Relaxed structures from a DFT study of the etch step (*Si)SiF3 + F2(g) → *SiF + SiF4(g) (F2 breaking the last Si-Si back bond; once the site has reacted with 2 F2) on Si(111), with one F on each top Si atom

They can include metastable forms and reference structures, such as a clean host or a free molecule. Learned potentials proposed many of the starting structures, and made any amorphous part.

A slab (F11H9Si54), relaxed in r2SCAN+rVV10 with the first 27 atoms held:
74
Lattice="11.531 0 0 -5.7655 9.9861 0 0 0 22.5" pbc="T T F"
H 1.922 1.11 6
H 5.765 1.11 6
H 9.609 1.11 6
H 0 4.438 6
H 3.844 4.438 6
H 7.687 4.438 6
H -1.922 7.767 6
H 1.922 7.767 6
H 5.766 7.767 6
Si 1.922 1.11 7.495
Si 5.765 1.11 7.495
Si 9.609 1.11 7.495
Si 0 4.438 7.495
Si 3.844 4.438 7.495
Si 7.687 4.438 7.495
Si -1.922 7.767 7.495
Si 1.922 7.767 7.495
Si 5.766 7.767 7.495
Si 0 0 8.28
Si 3.844 0 8.28
Si 7.687 0 8.28
Si -1.922 3.329 8.28
Si 1.922 3.329 8.28
Si 5.766 3.329 8.28
Si -3.844 6.657 8.28
Si 0 6.657 8.28
Si 3.844 6.657 8.28
Si 3.838 0.045 10.644
Si -1.908 3.311 10.629
Si 1.932 3.342 10.638
Si 3.837 6.641 10.638
Si 7.646 6.64 10.644
Si -0.104 6.717 10.559
Si -5.749 9.976 10.632
Si 1.945 9.983 10.629
Si 5.778 3.321 10.654
Si 1.794 5.621 11.236
Si 0.025 2.21 11.416
Si 7.708 2.207 11.437
Si -1.943 5.534 11.384
Si -3.824 8.865 11.418
Si 0.001 8.901 11.384
Si 3.864 8.859 11.416
Si 3.862 2.249 11.513
Si 5.749 5.517 11.513
F 3.231 4.798 13.424
Si 1.798 5.62 13.543
Si -1.788 5.511 13.72
Si 0.097 8.782 13.719
Si 0.1 2.162 13.772
Si 7.779 2.167 13.799
Si -3.766 8.831 13.773
Si 3.942 8.817 13.773
Si 3.988 2.11 13.905
Si 5.935 5.476 13.904
Si 9.709 1.052 14.537
Si 0.099 4.381 14.512
Si -1.831 7.715 14.508
Si 2.018 7.711 14.512
Si 2.012 1.049 14.576
Si 5.908 0.953 14.554
Si 7.897 4.394 14.554
Si 5.863 7.718 14.576
Si 4.505 4.058 15.128
F 3.282 4.766 15.884
F 5.953 0.811 16.148
F 9.706 1.054 16.138
F 0.113 4.441 16.109
F 8.041 4.425 16.148
F -1.829 7.714 16.11
F 1.971 7.669 16.108
F 1.924 1.029 16.175
F 5.838 7.803 16.175
F 5.398 3.54 16.346

A slab (F13H9Si54), relaxed in r2SCAN+rVV10 with the first 27 atoms held:
76
Lattice="11.531 0 0 -5.7655 9.9861 0 0 0 22.5" pbc="T T F"
H 1.922 1.11 6
H 5.765 1.11 6
H 9.609 1.11 6
H 0 4.438 6
H 3.844 4.438 6
H 7.687 4.438 6
H -1.922 7.767 6
H 1.922 7.767 6
H 5.766 7.767 6
Si 1.922 1.11 7.495
Si 5.765 1.11 7.495
Si 9.609 1.11 7.495
Si 0 4.438 7.495
Si 3.844 4.438 7.495
Si 7.687 4.438 7.495
Si -1.922 7.767 7.495
Si 1.922 7.767 7.495
Si 5.766 7.767 7.495
Si 0 0 8.28
Si 3.844 0 8.28
Si 7.687 0 8.28
Si -1.922 3.329 8.28
Si 1.922 3.329 8.28
Si 5.766 3.329 8.28
Si -3.844 6.657 8.28
Si 0 6.657 8.28
Si 3.844 6.657 8.28
Si 0.008 0.001 10.629
Si 7.706 0.006 10.625
Si 3.832 0.098 10.622
Si -1.91 3.325 10.617
Si 2.025 3.281 10.642
Si 7.638 6.629 10.646
Si -0.036 6.701 10.583
Si 3.837 6.657 10.647
Si 5.659 3.252 10.664
Si 1.859 5.552 11.284
Si -0.022 8.921 11.34
Si 0.044 2.24 11.36
Si 7.672 2.24 11.363
Si -1.923 5.555 11.356
Si -3.815 8.873 11.354
Si 3.858 8.878 11.43
Si 5.72 5.471 11.475
Si 3.834 2.174 11.765
Si 1.846 5.632 13.599
Si 0.077 2.26 13.703
Si 7.767 2.261 13.7
Si -1.783 5.601 13.691
Si -3.737 8.91 13.693
Si 0.062 8.905 13.673
Si 3.923 8.883 13.798
F 3.216 4.739 13.856
Si 5.993 5.575 13.867
Si 9.69 1.144 14.506
Si 7.934 4.447 14.52
Si 0.074 4.454 14.504
Si -1.83 7.804 14.485
Si 1.961 7.795 14.498
Si 5.903 7.826 14.531
Si 1.78 1.011 14.716
Si 6.086 0.997 14.731
Si 3.929 1.651 15.373
Si 4.712 4.937 15.698
F 3.921 3.405 15.764
F 9.675 1.222 16.102
F 8.095 4.374 16.112
F 0.096 4.452 16.107
F -1.846 7.82 16.089
F 1.786 7.806 16.087
F 5.9 7.782 16.14
F 1.125 0.669 16.154
F 6.726 0.656 16.171
F 3.517 5.84 16.177
F 3.93 1.223 16.907
F 5.613 4.719 16.963

A slab (F11H9Si54), relaxed in r2SCAN+rVV10 with the first 27 atoms held:
74
Lattice="11.531 0 0 -5.7655 9.9861 0 0 0 25" pbc="T T F"
H 1.922 1.11 6
H 5.765 1.11 6
H 9.609 1.11 6
H 0 4.438 6
H 3.844 4.438 6
H 7.687 4.438 6
H -1.922 7.767 6
H 1.922 7.767 6
H 5.766 7.767 6
Si 1.922 1.11 7.495
Si 5.765 1.11 7.495
Si 9.609 1.11 7.495
Si 0 4.438 7.495
Si 3.844 4.438 7.495
Si 7.687 4.438 7.495
Si -1.922 7.767 7.495
Si 1.922 7.767 7.495
Si 5.766 7.767 7.495
Si 0 0 8.28
Si 3.844 0 8.28
Si 7.687 0 8.28
Si -1.922 3.329 8.28
Si 1.922 3.329 8.28
Si 5.766 3.329 8.28
Si -3.844 6.657 8.28
Si 0 6.657 8.28
Si 3.844 6.657 8.28
Si 3.838 0.045 10.644
Si -1.908 3.311 10.629
Si 1.932 3.342 10.638
Si 3.837 6.641 10.638
Si 7.646 6.64 10.644
Si -0.104 6.717 10.559
Si -5.749 9.976 10.632
Si 1.945 9.983 10.629
Si 5.778 3.321 10.654
Si 1.794 5.621 11.236
Si 0.025 2.21 11.416
Si 7.708 2.207 11.437
Si -1.943 5.534 11.384
Si -3.824 8.865 11.418
Si 0.001 8.901 11.384
Si 3.864 8.859 11.416
Si 3.862 2.249 11.513
Si 5.749 5.517 11.513
F 3.231 4.798 13.424
Si 1.798 5.62 13.543
Si -1.788 5.511 13.72
Si 0.097 8.782 13.719
Si 0.1 2.162 13.772
Si 7.779 2.167 13.799
Si -3.766 8.831 13.773
Si 3.942 8.817 13.773
Si 3.988 2.11 13.905
Si 5.935 5.476 13.904
Si 9.709 1.052 14.537
Si 0.099 4.381 14.512
Si -1.831 7.715 14.508
Si 2.018 7.711 14.512
Si 2.012 1.049 14.575
Si 5.908 0.953 14.554
Si 7.897 4.394 14.554
Si 5.863 7.718 14.576
Si 4.505 4.058 15.128
F 3.282 4.766 15.884
F 5.953 0.811 16.148
F 9.706 1.055 16.138
F 0.113 4.441 16.109
F 8.041 4.425 16.148
F -1.829 7.714 16.11
F 1.971 7.669 16.109
F 1.924 1.029 16.175
F 5.838 7.803 16.175
F 5.398 3.54 16.346

A slab (F13H9Si54), relaxed in r2SCAN+rVV10 with the first 27 atoms held:
76
Lattice="11.531 0 0 -5.7655 9.9861 0 0 0 25" pbc="T T F"
H 1.922 1.11 6
H 5.765 1.11 6
H 9.609 1.11 6
H 0 4.438 6
H 3.844 4.438 6
H 7.687 4.438 6
H -1.922 7.767 6
H 1.922 7.767 6
H 5.766 7.767 6
Si 1.922 1.11 7.495
Si 5.765 1.11 7.495
Si 9.609 1.11 7.495
Si 0 4.438 7.495
Si 3.844 4.438 7.495
Si 7.687 4.438 7.495
Si -1.922 7.767 7.495
Si 1.922 7.767 7.495
Si 5.766 7.767 7.495
Si 0 0 8.28
Si 3.844 0 8.28
Si 7.687 0 8.28
Si -1.922 3.329 8.28
Si 1.922 3.329 8.28
Si 5.766 3.329 8.28
Si -3.844 6.657 8.28
Si 0 6.657 8.28
Si 3.844 6.657 8.28
Si 0.016 0.009 10.626
Si 3.871 0.026 10.613
Si 7.719 -0.001 10.626
Si -1.916 3.317 10.628
Si 1.933 3.342 10.631
Si -0.093 6.687 10.567
Si 3.831 6.657 10.647
Si 5.771 3.352 10.671
Si 7.612 6.631 10.664
Si 1.818 5.611 11.269
Si -3.807 8.881 11.344
Si 0.02 2.226 11.421
Si 7.696 2.212 11.426
Si -1.966 5.538 11.389
Si 0.023 8.873 11.364
Si 3.874 8.875 11.433
Si 3.862 2.227 11.462
Si 5.692 5.541 11.62
F 3.113 4.443 13.504
Si 1.856 5.487 13.578
Si -1.92 5.49 13.729
Si 0.186 8.604 13.678
Si -3.645 8.95 13.658
Si 4.062 1.919 13.811
Si 0.073 2.201 13.782
Si 7.728 2.16 13.779
Si 3.983 8.856 13.795
Si 5.828 5.658 14.093
Si 5.966 0.766 14.49
Si 9.677 1.095 14.542
Si 0.004 4.423 14.516
Si 2.133 7.597 14.506
Si -1.825 7.704 14.471
Si 2.017 1.126 14.556
Si 7.744 4.38 14.594
Si 6.021 7.941 14.555
F 4.647 3.141 14.737
F 2.999 4.659 16.023
Si 4.505 5.17 16.03
F 5.945 0.772 16.092
F 9.66 1.11 16.142
F 0.008 4.486 16.113
F 1.947 7.639 16.093
F -1.857 7.758 16.07
F 6.186 8.264 16.116
F 1.955 1.042 16.151
F 7.987 4.332 16.176
F 4.38 6.56 16.771
F 5.322 4.229 16.987

A slab (F13H9Si54), relaxed in r2SCAN+rVV10 with the first 27 atoms held:
76
Lattice="11.531 0 0 -5.7655 9.9861 0 0 0 25" pbc="T T F"
H 1.922 1.11 6
H 5.765 1.11 6
H 9.609 1.11 6
H 0 4.438 6
H 3.844 4.438 6
H 7.687 4.438 6
H -1.922 7.767 6
H 1.922 7.767 6
H 5.766 7.767 6
Si 1.922 1.11 7.495
Si 5.765 1.11 7.495
Si 9.609 1.11 7.495
Si 0 4.438 7.495
Si 3.844 4.438 7.495
Si 7.687 4.438 7.495
Si -1.922 7.767 7.495
Si 1.922 7.767 7.495
Si 5.766 7.767 7.495
Si 0 0 8.28
Si 3.844 0 8.28
Si 7.687 0 8.28
Si -1.922 3.329 8.28
Si 1.922 3.329 8.28
Si 5.766 3.329 8.28
Si -3.844 6.657 8.28
Si 0 6.657 8.28
Si 3.844 6.657 8.28
Si 7.7 0 10.628
Si -1.905 3.302 10.626
Si 1.916 3.34 10.647
Si 3.837 6.641 10.632
Si 7.678 6.621 10.613
Si -0.073 6.724 10.567
Si 5.766 9.968 10.626
Si 3.829 0.078 10.663
Si 5.748 3.312 10.671
Si 1.815 5.606 11.269
Si -3.829 8.842 11.344
Si 0.017 2.193 11.434
Si 7.698 2.214 11.425
Si -1.908 5.529 11.362
Si -0.014 8.92 11.389
Si 3.849 8.855 11.421
Si 5.767 5.527 11.462
Si 3.813 2.285 11.619
F 3.474 5.065 13.502
Si 1.943 5.634 13.578
Si -1.593 5.523 13.676
Si -3.807 8.668 13.657
Si 0.052 8.904 13.729
Si 0.088 2.108 13.797
Si 7.759 2.213 13.779
Si 6.135 5.508 13.812
Si 3.897 8.821 13.782
Si 3.78 2.11 14.092
Si 9.656 1.058 14.542
Si 0.252 4.34 14.507
Si 8.086 4.436 14.489
Si -1.819 7.714 14.471
Si 1.939 7.77 14.515
Si 1.901 0.801 14.556
Si 5.845 1.09 14.594
Si 5.8 7.677 14.556
F 5.37 4.392 14.741
Si 3.539 3.501 16.029
F 3.23 5.061 16.022
F 1.708 0.495 16.117
F 9.634 1.065 16.142
F 0.12 4.482 16.093
F 8.072 4.45 16.091
F -1.881 7.713 16.07
F 1.885 7.735 16.112
F 6.008 0.904 16.176
F 5.842 7.772 16.151
F 2.268 2.916 16.764
F 4.757 3.261 16.99

A slab (F13H9Si54), relaxed in r2SCAN+rVV10 with the first 27 atoms held:
76
Lattice="11.531 0 0 -5.7655 9.9861 0 0 0 25" pbc="T T F"
H 1.922 1.11 6
H 5.765 1.11 6
H 9.609 1.11 6
H 0 4.438 6
H 3.844 4.438 6
H 7.687 4.438 6
H -1.922 7.767 6
H 1.922 7.767 6
H 5.766 7.767 6
Si 1.922 1.11 7.495
Si 5.765 1.11 7.495
Si 9.609 1.11 7.495
Si 0 4.438 7.495
Si 3.844 4.438 7.495
Si 7.687 4.438 7.495
Si -1.922 7.767 7.495
Si 1.922 7.767 7.495
Si 5.766 7.767 7.495
Si 0 0 8.28
Si 3.844 0 8.28
Si 7.687 0 8.28
Si -1.922 3.329 8.28
Si 1.922 3.329 8.28
Si 5.766 3.329 8.28
Si -3.844 6.657 8.28
Si 0 6.657 8.28
Si 3.844 6.657 8.28
Si 0.014 0.013 10.627
Si 9.613 3.312 10.62
Si -0.067 6.69 10.575
Si 3.838 6.658 10.635
Si 7.663 6.662 10.613
Si 1.94 9.974 10.628
Si 3.87 0.061 10.659
Si 1.951 3.337 10.652
Si 5.766 3.325 10.658
Si 1.837 5.603 11.303
Si 0.015 2.232 11.418
Si 7.695 2.204 11.417
Si -1.953 5.538 11.358
Si -3.814 8.888 11.364
Si 0.012 8.872 11.403
Si 3.87 8.871 11.416
Si 5.763 5.545 11.452
Si 3.874 2.26 11.598
F 2.653 4.113 13.649
Si 1.69 5.434 13.618
Si -2.057 5.49 13.685
Si 0.137 8.612 13.735
Si -3.726 8.892 13.691
Si 7.692 2.105 13.767
Si 0.013 2.184 13.773
Si 5.894 5.652 13.824
Si 3.924 8.8 13.77
Si 3.983 2.021 14.056
Si 9.64 1.037 14.528
Si -0.193 4.407 14.521
F 4.471 5.287 14.514
Si 2.096 7.536 14.534
Si -1.883 7.68 14.485
Si 5.935 7.854 14.527
Si 5.909 0.796 14.561
Si 1.918 1.04 14.556
Si 7.656 4.316 14.561
F 1.67 0.882 16.132
F 9.631 1.055 16.128
Si 4.035 3.232 16.088
F 7.951 4.362 16.131
F -0.203 4.473 16.118
F 2.065 7.567 16.131
F -1.907 7.694 16.085
F 5.922 7.89 16.129
F 6.097 0.753 16.155
F 2.83 4.234 16.305
F 5.383 3.944 16.501
F 3.843 2.092 17.157

A slab (F15H9Si54), relaxed in r2SCAN+rVV10 with the first 27 atoms held:
78
Lattice="11.531 0 0 -5.7655 9.9861 0 0 0 25" pbc="T T F"
H 1.922 1.11 6
H 5.765 1.11 6
H 9.609 1.11 6
H 0 4.438 6
H 3.844 4.438 6
H 7.687 4.438 6
H -1.922 7.767 6
H 1.922 7.767 6
H 5.766 7.767 6
Si 1.922 1.11 7.495
Si 5.765 1.11 7.495
Si 9.609 1.11 7.495
Si 0 4.438 7.495
Si 3.844 4.438 7.495
Si 7.687 4.438 7.495
Si -1.922 7.767 7.495
Si 1.922 7.767 7.495
Si 5.766 7.767 7.495
Si 0 0 8.28
Si 3.844 0 8.28
Si 7.687 0 8.28
Si -1.922 3.329 8.28
Si 1.922 3.329 8.28
Si 5.766 3.329 8.28
Si -3.844 6.657 8.28
Si 0 6.657 8.28
Si 3.844 6.657 8.28
Si 0.016 0.011 10.628
Si 9.611 3.31 10.619
Si -0.066 6.69 10.575
Si 3.839 6.658 10.635
Si 7.665 6.664 10.613
Si 1.941 9.973 10.629
Si 3.87 0.061 10.661
Si 1.951 3.337 10.652
Si 5.766 3.324 10.658
Si 1.838 5.603 11.302
Si 0.015 2.231 11.413
Si 7.694 2.202 11.419
Si -1.953 5.535 11.352
Si -3.812 8.888 11.373
Si 0.012 8.871 11.404
Si 3.871 8.87 11.417
Si 5.766 5.545 11.45
Si 3.873 2.26 11.599
F 2.647 4.111 13.647
Si 1.687 5.435 13.618
Si -2.059 5.484 13.676
Si 0.136 8.611 13.737
Si -3.721 8.892 13.704
Si 7.689 2.1 13.77
Si 0.009 2.184 13.765
Si 5.898 5.653 13.821
Si 3.925 8.798 13.772
Si 3.98 2.025 14.058
Si 9.64 1.034 14.527
Si -0.196 4.405 14.516
F 4.469 5.289 14.5
Si 2.096 7.535 14.535
Si -1.879 7.668 14.484
Si 5.937 7.853 14.532
Si 5.902 0.794 14.566
Si 1.914 1.047 14.556
Si 7.655 4.312 14.559
F 1.644 0.912 16.132
F 9.639 1.054 16.128
Si 4.034 3.251 16.082
F 7.955 4.361 16.128
F -0.206 4.465 16.113
F -1.885 7.648 16.083
F 2.065 7.566 16.132
F 5.923 7.888 16.134
F 6.084 0.75 16.16
F 2.832 4.258 16.295
F 5.385 3.96 16.49
F 3.837 2.119 17.158
F -2.907 9.542 17.964
F -1.963 8.874 18.752

A slab (F15H9Si54), relaxed in r2SCAN+rVV10 with the first 27 atoms held:
78
Lattice="11.531 0 0 -5.7655 9.9861 0 0 0 25" pbc="T T F"
H 1.922 1.11 6
H 5.765 1.11 6
H 9.609 1.11 6
H 0 4.438 6
H 3.844 4.438 6
H 7.687 4.438 6
H -1.922 7.767 6
H 1.922 7.767 6
H 5.766 7.767 6
Si 1.922 1.11 7.495
Si 5.765 1.11 7.495
Si 9.609 1.11 7.495
Si 0 4.438 7.495
Si 3.844 4.438 7.495
Si 7.687 4.438 7.495
Si -1.922 7.767 7.495
Si 1.922 7.767 7.495
Si 5.766 7.767 7.495
Si 0 0 8.28
Si 3.844 0 8.28
Si 7.687 0 8.28
Si -1.922 3.329 8.28
Si 1.922 3.329 8.28
Si 5.766 3.329 8.28
Si -3.844 6.657 8.28
Si 0 6.657 8.28
Si 3.844 6.657 8.28
Si 0.015 0.012 10.628
Si 9.612 3.31 10.619
Si -0.067 6.691 10.575
Si 3.838 6.658 10.635
Si 7.665 6.664 10.613
Si 1.94 9.974 10.629
Si 3.87 0.062 10.66
Si 1.95 3.338 10.652
Si 5.766 3.325 10.658
Si 1.837 5.604 11.302
Si 0.015 2.232 11.416
Si 7.694 2.203 11.418
Si -1.953 5.535 11.352
Si -3.812 8.889 11.371
Si 0.012 8.872 11.404
Si 3.871 8.871 11.417
Si 5.765 5.546 11.451
Si 3.873 2.26 11.599
F 2.652 4.115 13.645
Si 1.688 5.437 13.617
Si -2.057 5.485 13.676
Si 0.137 8.614 13.737
Si -3.72 8.893 13.701
Si 7.688 2.103 13.769
Si 0.011 2.184 13.769
Si 5.898 5.656 13.821
Si 3.926 8.801 13.772
Si 3.981 2.028 14.06
Si 9.638 1.037 14.528
Si -0.193 4.406 14.518
F 4.47 5.293 14.505
Si 2.096 7.538 14.535
Si -1.877 7.67 14.483
Si 5.938 7.856 14.531
Si 5.903 0.798 14.567
Si 1.917 1.046 14.557
Si 7.656 4.316 14.559
F 1.653 0.903 16.134
F 9.629 1.058 16.128
Si 4.034 3.255 16.083
F 7.955 4.363 16.128
F -0.205 4.471 16.114
F -1.885 7.648 16.082
F 2.064 7.568 16.131
F 5.925 7.891 16.133
F 6.085 0.753 16.161
F 2.834 4.264 16.294
F 5.386 3.962 16.493
F 3.835 2.126 17.16
F -2.845 9.549 17.956
F -1.923 8.865 18.754

A slab (F11H9Si53), relaxed in r2SCAN+rVV10 with the first 27 atoms held:
73
Lattice="11.531 0 0 -5.7655 9.9861 0 0 0 25" pbc="T T F"
H 1.922 1.11 6
H 5.765 1.11 6
H 9.609 1.11 6
H 0 4.438 6
H 3.844 4.438 6
H 7.687 4.438 6
H -1.922 7.767 6
H 1.922 7.767 6
H 5.766 7.767 6
Si 1.922 1.11 7.495
Si 5.765 1.11 7.495
Si 9.609 1.11 7.495
Si 0 4.438 7.495
Si 3.844 4.438 7.495
Si 7.687 4.438 7.495
Si -1.922 7.767 7.495
Si 1.922 7.767 7.495
Si 5.766 7.767 7.495
Si 0 0 8.28
Si 3.844 0 8.28
Si 7.687 0 8.28
Si -1.922 3.329 8.28
Si 1.922 3.329 8.28
Si 5.766 3.329 8.28
Si -3.844 6.657 8.28
Si 0 6.657 8.28
Si 3.844 6.657 8.28
Si 3.819 0.035 10.635
Si 7.697 0.006 10.629
Si -1.903 3.318 10.625
Si 1.909 3.335 10.631
Si 3.854 6.637 10.642
Si 7.684 6.617 10.631
Si -0.035 6.711 10.589
Si 5.758 9.96 10.628
Si 5.762 3.32 10.65
Si 1.857 5.585 11.324
Si 0.01 2.19 11.411
Si 7.703 2.223 11.417
Si -1.888 5.54 11.392
Si -3.846 8.837 11.379
Si -0.016 8.925 11.397
Si 3.837 8.855 11.431
Si 3.823 2.25 11.488
Si 5.775 5.519 11.496
Si 1.911 5.766 13.645
Si -1.572 5.553 13.718
Si -3.883 8.633 13.709
Si -0.061 9.06 13.741
Si 0.078 2.139 13.762
Si 7.772 2.262 13.768
Si 3.847 8.847 13.794
Si 3.705 2.061 13.873
Si 6.073 5.456 13.876
F 3.508 5.564 13.86
Si 1.863 0.8 14.51
Si 9.655 1.089 14.529
Si 0.297 4.353 14.527
Si 8.086 4.475 14.51
Si -1.852 7.751 14.492
Si 1.805 7.93 14.515
Si 5.789 1.277 14.573
Si 5.717 7.64 14.583
F 3.109 3.318 14.705
F 5.327 4.294 14.73
F 1.819 0.808 16.113
F 9.646 1.104 16.131
F 0.232 4.37 16.124
F 8.092 4.441 16.114
F -1.883 7.744 16.094
F 1.789 7.864 16.117
F 5.863 1.186 16.169
F 5.768 7.786 16.177

A slab (F11H9Si53), relaxed in r2SCAN+rVV10 with the first 27 atoms held:
73
Lattice="11.531 0 0 -5.7655 9.9861 0 0 0 25" pbc="T T F"
H 1.922 1.11 6
H 5.766 1.11 6
H 9.609 1.11 6
H 0 4.438 6
H 3.844 4.438 6
H 7.687 4.438 6
H -1.922 7.767 6
H 1.922 7.767 6
H 5.766 7.767 6
Si 1.922 1.11 7.495
Si 5.766 1.11 7.495
Si 9.609 1.11 7.495
Si 0 4.438 7.495
Si 3.844 4.438 7.495
Si 7.687 4.438 7.495
Si -1.922 7.767 7.495
Si 1.922 7.767 7.495
Si 5.766 7.767 7.495
Si 0 0 8.28
Si 3.844 0 8.28
Si 7.687 0 8.28
Si -1.922 3.329 8.28
Si 1.922 3.329 8.28
Si 5.766 3.329 8.28
Si -3.844 6.658 8.28
Si 0 6.658 8.28
Si 3.844 6.658 8.28
Si 0.001 0.021 10.625
Si 7.698 0.005 10.629
Si 1.922 3.314 10.632
Si 5.754 3.347 10.642
Si 9.584 3.335 10.628
Si 0.02 6.618 10.636
Si 3.835 6.658 10.65
Si 7.65 6.674 10.63
Si -1.891 9.927 10.589
Si 3.846 2.141 11.323
Si -0.018 2.241 11.412
Si 7.667 2.222 11.43
Si -1.956 5.565 11.378
Si 0.036 8.837 11.399
Si -3.832 8.907 11.391
Si 3.857 8.886 11.416
Si 1.94 5.513 11.49
Si 5.746 5.569 11.495
Si 4.027 2.102 13.644
Si -2.155 5.636 13.706
Si 0.124 8.733 13.744
Si -3.669 9.177 13.718
Si 7.664 2.236 13.792
Si -0.033 2.327 13.763
Si 3.92 8.926 13.767
F 4.641 3.591 13.852
Si 1.716 5.508 13.876
Si 5.838 5.859 13.874
Si 5.85 0.929 14.516
Si 9.614 1.157 14.528
Si 1.996 1.41 14.526
Si -0.299 4.545 14.506
Si -1.908 7.833 14.492
Si 5.993 8.092 14.511
Si 7.552 4.459 14.581
Si 2.076 7.705 14.575
F 2.501 4.364 14.714
F 4.457 5.796 14.725
F 5.788 0.95 16.118
F 9.622 1.138 16.13
F 1.982 1.344 16.123
F -0.317 4.502 16.11
F -1.926 7.806 16.093
F 5.969 8.113 16.115
F 7.707 4.43 16.174
F 2.039 7.813 16.171

A slab (F11H9Si53), relaxed in r2SCAN+rVV10 with the first 27 atoms held:
73
Lattice="11.531 0 0 -5.7655 9.9861 0 0 0 25" pbc="T T F"
H 1.922 1.11 6
H 5.766 1.11 6
H 9.609 1.11 6
H 0 4.438 6
H 3.844 4.438 6
H 7.687 4.438 6
H -1.922 7.767 6
H 1.922 7.767 6
H 5.766 7.767 6
Si 1.922 1.11 7.495
Si 5.766 1.11 7.495
Si 9.609 1.11 7.495
Si 0 4.438 7.495
Si 3.844 4.438 7.495
Si 7.687 4.438 7.495
Si -1.922 7.767 7.495
Si 1.922 7.767 7.495
Si 5.766 7.767 7.495
Si 0 0 8.28
Si 3.844 0 8.28
Si 7.687 0 8.28
Si -1.922 3.329 8.28
Si 1.922 3.329 8.28
Si 5.766 3.329 8.28
Si -3.844 6.658 8.28
Si 0 6.658 8.28
Si 3.844 6.658 8.28
Si 0.019 0.02 10.628
Si 3.877 0.025 10.631
Si 1.945 3.33 10.642
Si 9.609 3.317 10.629
Si -0.066 6.662 10.588
Si 3.831 6.666 10.631
Si 7.644 6.661 10.636
Si 1.94 9.975 10.625
Si 5.771 3.337 10.651
Si 1.854 5.585 11.321
Si 0.015 2.236 11.43
Si 7.692 2.203 11.417
Si -1.973 5.537 11.398
Si -3.811 8.898 11.379
Si 0.023 8.851 11.392
Si 3.873 8.882 11.411
Si 3.874 2.226 11.499
Si 5.728 5.551 11.489
Si 1.729 5.446 13.642
Si -2.109 5.508 13.743
Si 0.171 8.571 13.718
Si -3.652 9.03 13.708
Si 7.692 2.124 13.768
Si 0.027 2.229 13.793
F 2.708 4.166 13.846
Si 3.952 8.849 13.762
Si 4.077 1.998 13.88
Si 5.833 5.745 13.873
Si 5.935 0.746 14.511
Si 9.649 1.079 14.529
Si -0.197 4.456 14.515
Si 2.145 7.55 14.526
Si -1.872 7.715 14.492
Si 6.004 7.971 14.508
Si 2.007 1.212 14.583
Si 7.555 4.333 14.573
F 4.704 3.219 14.744
F 4.448 5.63 14.707
F 5.971 0.754 16.115
F 9.631 1.08 16.131
F -0.146 4.503 16.117
F 2.099 7.594 16.123
F -1.883 7.747 16.094
F 5.977 8.008 16.112
F 1.903 1.093 16.176
F 7.668 4.316 16.169

A slab (F11H9Si53), relaxed in r2SCAN+rVV10 with the first 27 atoms held:
73
Lattice="11.531 0 0 -5.7655 9.9861 0 0 0 25" pbc="T T F"
H 1.922 1.11 6
H 5.765 1.11 6
H 9.609 1.11 6
H 0 4.438 6
H 3.844 4.438 6
H 7.687 4.438 6
H -1.922 7.767 6
H 1.922 7.767 6
H 5.766 7.767 6
Si 1.922 1.11 7.495
Si 5.765 1.11 7.495
Si 9.609 1.11 7.495
Si 0 4.438 7.495
Si 3.844 4.438 7.495
Si 7.687 4.438 7.495
Si -1.922 7.767 7.495
Si 1.922 7.767 7.495
Si 5.766 7.767 7.495
Si 0 0 8.28
Si 3.844 0 8.28
Si 7.687 0 8.28
Si -1.922 3.329 8.28
Si 1.922 3.329 8.28
Si 5.766 3.329 8.28
Si -3.844 6.657 8.28
Si 0 6.657 8.28
Si 3.844 6.657 8.28
Si 3.85 0.015 10.621
Si -1.912 3.324 10.625
Si 5.786 3.348 10.634
Si 1.903 3.361 10.618
Si 3.846 6.641 10.643
Si -0.045 6.713 10.595
Si -5.748 9.969 10.635
Si 1.94 9.97 10.633
Si 7.642 6.652 10.66
Si 1.846 5.597 11.322
Si 0.01 2.208 11.409
Si 7.701 2.207 11.407
Si 3.842 2.286 11.373
Si -1.93 5.555 11.372
Si 3.863 8.86 11.416
Si 5.739 5.518 11.534
Si -3.838 8.867 11.465
Si 0.025 8.892 11.46
F 3.91 0.147 13.104
Si 1.86 5.485 13.645
Si 3.889 1.731 13.691
Si -1.79 5.601 13.701
Si -0.005 2.208 13.765
Si 7.797 2.239 13.757
F 3.084 4.424 13.803
Si 3.903 8.817 13.77
Si 5.974 5.492 13.941
Si -3.836 8.839 13.875
Si 0.134 8.84 13.876
Si 9.65 1.049 14.528
Si 0.012 4.415 14.525
Si 7.947 4.44 14.531
Si 2.046 7.645 14.562
Si 5.789 7.723 14.622
Si -1.846 7.755 14.602
Si 1.83 1.113 14.671
Si 5.971 1.139 14.672
F 5.094 4.558 14.933
F 9.637 1.058 16.13
F -0.004 4.444 16.126
F 8.009 4.398 16.133
F -1.862 7.606 16.199
F 2.104 7.587 16.163
F 5.705 7.789 16.223
F 1.751 1.211 16.264
F 6.027 1.22 16.264
